Relaxed structures: Pb(111) on SrHfO3(001) (orthorhombic perovskite structure)

The metal film is strained to fit the substrate, and the learned potential PET-MAD placed it. DFT then relaxed the substrate's upper half and the film's two nearest planes, with the rest of the film rigid.

The interface (24 Hf, 72 O, 56 Pb and 24 Sr atoms), relaxed in r2SCAN+rVV10:
176
Lattice="5.781 0 0 0 24.4178 0 0 0 33.0251" pbc="T T F"
O 3.882 4.115 5.5
O 3.882 8.093 5.5
O 3.882 12.255 5.5
O 3.882 16.233 5.5
O 3.882 20.394 5.5
O 3.882 24.372 5.5
O 0.201 2.034 6.038
O 0.201 10.174 6.038
O 0.201 18.313 6.038
Sr 2.749 2.035 6.189
Sr 2.749 10.174 6.189
Sr 2.749 18.313 6.189
Sr 2.731 6.104 6.349
Sr 2.731 14.244 6.349
Sr 2.731 22.383 6.349
Hf 5.54 0.048 6.476
Hf 5.539 4.021 6.476
O 0.145 6.104 6.472
Hf 5.54 8.187 6.476
Hf 5.539 12.161 6.476
O 0.145 14.243 6.472
Hf 5.54 16.326 6.476
Hf 5.539 20.3 6.476
O 0.145 22.383 6.472
O 1.655 0.17 7.608
O 1.655 3.899 7.608
O 1.655 8.309 7.608
O 1.655 12.039 7.608
O 1.655 16.448 7.608
O 1.655 20.178 7.608
O 4.643 0.25 8.194
O 4.643 3.819 8.194
O 4.643 8.389 8.194
O 4.643 11.958 8.194
O 4.643 16.528 8.194
O 4.643 20.098 8.194
O 3.046 6.104 8.876
O 3.046 14.244 8.876
O 3.046 22.383 8.876
Sr 0.161 2.034 9.342
Hf 2.835 4.086 9.261
Sr 5.63 6.104 9.323
Hf 2.835 8.123 9.261
Sr 0.161 10.174 9.342
Hf 2.835 12.225 9.261
Sr 5.63 14.243 9.323
Hf 2.835 16.262 9.261
Sr 0.161 18.313 9.342
Hf 2.835 20.364 9.261
Sr 5.63 22.383 9.323
Hf 2.835 24.401 9.261
O 2.79 2.035 9.633
O 2.79 10.174 9.633
O 2.79 18.313 9.633
O 1.257 4.371 10.546
O 1.257 7.838 10.546
O 1.257 12.51 10.546
O 1.257 15.977 10.546
O 1.257 20.65 10.546
O 1.257 24.116 10.546
O 4.137 4.34 10.952
O 4.137 7.867 10.952
O 4.135 12.47 10.952
O 4.139 16.009 10.953
O 4.138 20.618 10.954
O 4.134 24.156 10.953
O 5.708 2.037 11.846
O 5.708 10.17 11.847
O 5.709 18.314 11.839
Sr 3.052 2.016 12.128
Sr 2.735 6.105 12.138
Sr 3.051 10.196 12.129
Sr 2.736 14.255 12.15
Sr 3.048 18.308 12.143
Sr 2.735 22.371 12.147
Hf 5.743 4.082 12.205
Hf 5.743 8.128 12.206
Hf 5.741 12.228 12.216
Hf 5.739 16.272 12.228
Hf 5.739 20.353 12.226
Hf 5.742 24.398 12.212
O 0.147 6.104 12.566
O 0.125 14.242 12.576
O 0.128 22.384 12.572
O 1.774 0.217 13.28
O 1.778 3.843 13.277
O 1.779 8.365 13.277
O 1.774 11.993 13.281
O 1.78 16.489 13.274
O 1.779 20.136 13.278
O 4.611 0.184 13.902
O 4.621 3.91 13.909
O 4.622 8.296 13.912
O 4.608 12.022 13.901
O 4.61 16.464 13.915
O 4.614 20.169 13.92
O 3.041 6.103 14.846
O 3.034 14.235 14.865
O 3.037 22.392 14.859
Hf 2.72 0.032 14.979
Hf 2.736 4.033 14.959
Hf 2.735 8.175 14.959
Hf 2.715 12.177 14.984
Hf 2.698 16.309 14.994
Hf 2.706 20.316 14.99
Sr 5.633 6.103 15.104
Sr 5.611 14.23 15.127
Sr 5.613 22.399 15.117
O 3.076 2.041 15.308
Sr 5.665 2.038 15.307
O 3.071 10.166 15.31
Sr 5.662 10.171 15.313
O 3.018 18.315 15.329
Sr 5.644 18.312 15.412
O 1.079 4.149 16.021
O 1.079 8.051 16.022
O 1.065 12.231 16.028
O 1.053 16.16 16.018
O 1.065 20.482 16.032
O 1.069 24.394 16.028
Pb 1.241 4.286 18.445
Pb 1.247 7.831 18.443
Pb 1.294 0.696 18.506
Pb 1.31 11.408 18.525
Pb 1.363 14.889 18.503
Pb 1.349 21.609 18.451
Pb 4.108 6.051 18.587
Pb 4.206 13.047 18.559
Pb 4.251 16.512 18.605
Pb 4.24 20.01 18.603
Pb 4.191 23.474 18.56
Pb 4.126 2.559 18.656
Pb 4.137 9.547 18.655
Pb 1.406 18.254 18.77
Pb 3.342 14.758 21.293
Pb 3.338 21.767 21.291
Pb 3.3 0.824 21.383
Pb 3.313 4.317 21.372
Pb 3.316 7.785 21.37
Pb 3.304 11.278 21.384
Pb 3.38 18.267 21.449
Pb 0.424 13.022 21.494
Pb 0.453 16.489 21.473
Pb 0.455 20.035 21.477
Pb 0.421 23.502 21.51
Pb 0.407 2.559 21.573
Pb 0.427 6.053 21.618
Pb 0.411 9.546 21.563
Pb 5.364 0.822 24.448
Pb 2.473 2.566 24.448
Pb 5.364 4.31 24.448
Pb 2.473 6.054 24.448
Pb 5.364 7.798 24.448
Pb 2.473 9.543 24.448
Pb 5.364 11.287 24.448
Pb 2.473 13.031 24.448
Pb 5.364 14.775 24.448
Pb 2.473 16.519 24.448
Pb 5.364 18.263 24.448
Pb 2.473 20.007 24.448
Pb 5.364 21.752 24.448
Pb 2.473 23.496 24.448
Pb 1.51 0.822 27.308
Pb 4.4 2.566 27.308
Pb 1.51 4.31 27.308
Pb 4.4 6.054 27.308
Pb 1.51 7.798 27.308
Pb 4.4 9.543 27.308
Pb 1.51 11.287 27.308
Pb 4.4 13.031 27.308
Pb 1.51 14.775 27.308
Pb 4.4 16.519 27.308
Pb 1.51 18.263 27.308
Pb 4.4 20.007 27.308
Pb 1.51 21.752 27.308
Pb 4.4 23.496 27.308

The strained film alone (56 Pb atoms), relaxed in r2SCAN+rVV10:
56
Lattice="5.781 0 0 0 24.4178 0 0 0 33.0251" pbc="T T F"
Pb 1.364 0.811 18.624
Pb 4.236 2.559 18.599
Pb 1.354 4.248 18.616
Pb 4.233 6.047 18.608
Pb 1.355 7.791 18.638
Pb 4.238 9.546 18.611
Pb 1.359 11.287 18.63
Pb 4.247 13.037 18.629
Pb 1.361 14.781 18.642
Pb 4.251 16.528 18.634
Pb 1.361 18.268 18.642
Pb 4.255 20.008 18.629
Pb 1.366 21.748 18.633
Pb 4.256 23.495 18.61
Pb 3.295 0.827 21.401
Pb 3.3 4.31 21.395
Pb 3.301 7.792 21.395
Pb 0.41 9.542 21.442
Pb 3.299 11.28 21.41
Pb 0.408 13.031 21.433
Pb 3.298 14.777 21.416
Pb 0.406 16.525 21.428
Pb 3.296 18.274 21.428
Pb 0.407 20.027 21.424
Pb 3.295 21.772 21.404
Pb 0.407 2.566 21.451
Pb 0.412 6.054 21.458
Pb 0.402 23.511 21.472
Pb 5.364 0.822 24.448
Pb 2.473 2.566 24.448
Pb 5.364 4.31 24.448
Pb 2.473 6.054 24.448
Pb 5.364 7.798 24.448
Pb 2.473 9.543 24.448
Pb 5.364 11.287 24.448
Pb 2.473 13.031 24.448
Pb 5.364 14.775 24.448
Pb 2.473 16.519 24.448
Pb 5.364 18.263 24.448
Pb 2.473 20.007 24.448
Pb 5.364 21.752 24.448
Pb 2.473 23.496 24.448
Pb 1.51 0.822 27.308
Pb 4.4 2.566 27.308
Pb 1.51 4.31 27.308
Pb 4.4 6.054 27.308
Pb 1.51 7.798 27.308
Pb 4.4 9.543 27.308
Pb 1.51 11.287 27.308
Pb 4.4 13.031 27.308
Pb 1.51 14.775 27.308
Pb 4.4 16.519 27.308
Pb 1.51 18.263 27.308
Pb 4.4 20.007 27.308
Pb 1.51 21.752 27.308
Pb 4.4 23.496 27.308

The substrate's slab alone (24 Hf, 72 O and 24 Sr atoms), relaxed in r2SCAN+rVV10:
120
Lattice="5.781 0 0 0 24.4178 0 0 0 33.0251" pbc="T T F"
O 3.882 4.115 5.5
O 3.882 8.093 5.5
O 3.882 12.255 5.5
O 3.882 16.233 5.5
O 3.882 20.394 5.5
O 3.882 24.372 5.5
O 0.201 2.034 6.038
O 0.201 10.174 6.038
O 0.201 18.313 6.038
Sr 2.749 2.035 6.189
Sr 2.749 10.174 6.189
Sr 2.749 18.313 6.189
Sr 2.731 6.104 6.349
Sr 2.731 14.244 6.349
Sr 2.731 22.383 6.349
Hf 5.54 0.048 6.476
Hf 5.539 4.021 6.476
O 0.145 6.104 6.472
Hf 5.54 8.187 6.476
Hf 5.539 12.161 6.476
O 0.145 14.243 6.472
Hf 5.54 16.326 6.476
Hf 5.539 20.3 6.476
O 0.145 22.383 6.472
O 1.655 0.17 7.608
O 1.655 3.899 7.608
O 1.655 8.309 7.608
O 1.655 12.039 7.608
O 1.655 16.448 7.608
O 1.655 20.178 7.608
O 4.643 0.25 8.194
O 4.643 3.819 8.194
O 4.643 8.389 8.194
O 4.643 11.958 8.194
O 4.643 16.528 8.194
O 4.643 20.098 8.194
O 3.046 6.104 8.876
O 3.046 14.244 8.876
O 3.046 22.383 8.876
Sr 0.161 2.034 9.342
Hf 2.835 4.086 9.261
Sr 5.63 6.104 9.323
Hf 2.835 8.123 9.261
Sr 0.161 10.174 9.342
Hf 2.835 12.225 9.261
Sr 5.63 14.243 9.323
Hf 2.835 16.262 9.261
Sr 0.161 18.313 9.342
Hf 2.835 20.364 9.261
Sr 5.63 22.383 9.323
Hf 2.835 24.401 9.261
O 2.79 2.035 9.633
O 2.79 10.174 9.633
O 2.79 18.313 9.633
O 1.257 4.371 10.546
O 1.257 7.838 10.546
O 1.257 12.51 10.546
O 1.257 15.977 10.546
O 1.257 20.65 10.546
O 1.257 24.116 10.546
O 4.138 4.354 10.942
O 4.138 7.855 10.942
O 4.138 12.493 10.942
O 4.138 15.994 10.942
O 4.138 20.633 10.942
O 4.138 24.133 10.942
O 5.692 2.035 11.835
O 5.692 10.174 11.835
O 5.692 18.313 11.835
Sr 3.054 2.035 12.122
Sr 2.739 6.104 12.148
Sr 3.054 10.174 12.122
Sr 2.739 14.244 12.148
Sr 3.054 18.313 12.122
Sr 2.739 22.383 12.148
Hf 5.729 4.083 12.213
Hf 5.729 8.126 12.213
Hf 5.729 12.222 12.213
Hf 5.729 16.265 12.213
Hf 5.729 20.361 12.213
Hf 5.729 24.404 12.213
O 0.154 6.104 12.589
O 0.154 14.244 12.589
O 0.154 22.383 12.589
O 1.761 0.246 13.274
O 1.761 3.824 13.274
O 1.761 8.386 13.274
O 1.761 11.963 13.274
O 1.761 16.525 13.274
O 1.761 20.102 13.274
O 4.559 0.173 13.871
O 4.559 3.896 13.871
O 4.559 8.313 13.871
O 4.559 12.035 13.871
O 4.559 16.452 13.871
O 4.559 20.174 13.871
Hf 2.656 0.048 14.992
Hf 2.656 4.021 14.993
O 3.042 6.104 14.992
Hf 2.656 8.188 14.992
Hf 2.656 12.16 14.993
O 3.042 14.244 14.992
Hf 2.656 16.327 14.992
Hf 2.656 20.3 14.993
O 3.042 22.383 14.992
Sr 5.629 6.104 15.121
Sr 5.629 14.244 15.121
Sr 5.629 22.383 15.121
Sr 5.644 2.035 15.298
Sr 5.644 10.174 15.298
Sr 5.644 18.313 15.298
O 3.095 2.035 15.433
O 3.095 10.174 15.433
O 3.095 18.313 15.433
O 1.001 4.117 15.973
O 1.001 8.092 15.972
O 1.001 12.256 15.973
O 1.001 16.231 15.972
O 1.001 20.395 15.973
O 1.001 24.37 15.972

The strained film alone (56 Pb atoms), relaxed in r2SCAN+rVV10:
56
Lattice="5.781 0 0 0 24.4178 0 0 0 33.0251" pbc="T T F"
Pb 1.022 0.822 18.127
Pb 3.913 2.567 18.127
Pb 1.022 4.311 18.127
Pb 3.913 6.055 18.127
Pb 1.022 7.799 18.127
Pb 3.913 9.543 18.127
Pb 1.022 11.287 18.127
Pb 3.913 13.031 18.127
Pb 1.022 14.775 18.127
Pb 3.913 16.52 18.127
Pb 1.022 18.264 18.127
Pb 3.913 20.008 18.127
Pb 1.022 21.752 18.127
Pb 3.913 23.496 18.127
Pb 2.944 0.819 20.924
Pb 0.054 2.563 20.924
Pb 2.944 4.307 20.924
Pb 0.054 6.051 20.924
Pb 2.944 7.795 20.924
Pb 0.054 9.539 20.924
Pb 2.944 11.283 20.924
Pb 0.054 13.027 20.924
Pb 2.944 14.771 20.924
Pb 0.053 16.516 20.924
Pb 2.944 18.26 20.924
Pb 0.053 20.004 20.924
Pb 2.944 21.748 20.924
Pb 0.053 23.492 20.924
Pb 4.957 0.82 23.974
Pb 2.066 2.564 23.974
Pb 4.957 4.308 23.974
Pb 2.066 6.053 23.974
Pb 4.957 7.797 23.974
Pb 2.066 9.541 23.974
Pb 4.957 11.285 23.974
Pb 2.066 13.029 23.974
Pb 4.957 14.773 23.974
Pb 2.066 16.517 23.974
Pb 4.957 18.261 23.974
Pb 2.066 20.006 23.974
Pb 4.957 21.75 23.974
Pb 2.066 23.494 23.974
Pb 1.103 0.82 26.834
Pb 3.993 2.564 26.834
Pb 1.103 4.308 26.834
Pb 3.993 6.053 26.834
Pb 1.103 7.797 26.834
Pb 3.993 9.541 26.834
Pb 1.103 11.285 26.834
Pb 3.993 13.029 26.834
Pb 1.103 14.773 26.834
Pb 3.993 16.517 26.834
Pb 1.103 18.261 26.834
Pb 3.993 20.006 26.834
Pb 1.103 21.75 26.834
Pb 3.993 23.494 26.834
